Relaxed crystal structures

BeGa2Te4 (I-4), relaxed in r2SCANh:
{"group": "I-4", "cell": {"a": 5.85, "c": 11.766}, "sites": [["Be", "2a", 0, 0, 0], ["Ga", "2b", 0, 0, 0.5], ["Ga", "2c", 0, 0.5, 0.25], ["Te", "8g", 0.2229, 0.2526, 0.8729]]}

Mg2Ga2Te5 (P-3m1), relaxed in r2SCANh:
{"group": "P-3m1", "cell": {"a": 4.229, "c": 17.659}, "sites": [["Mg", "2d", "1/3", "2/3", 0.0985], ["Ga", "2d", "1/3", "2/3", 0.6739], ["Te", "1a", 0, 0, 0], ["Te", "2d", "1/3", "2/3", 0.3926], ["Te", "2d", "1/3", "2/3", 0.8169]]}

LaGaTe2 (R-3m), relaxed in r2SCANh:
{"group": "R-3m", "cell": {"a": 4.59, "c": 22.932}, "sites": [["Ga", "3a", 0, 0, 0], ["La", "3b", 0, 0, 0.5], ["Te", "6c", 0, 0, 0.2479]]}
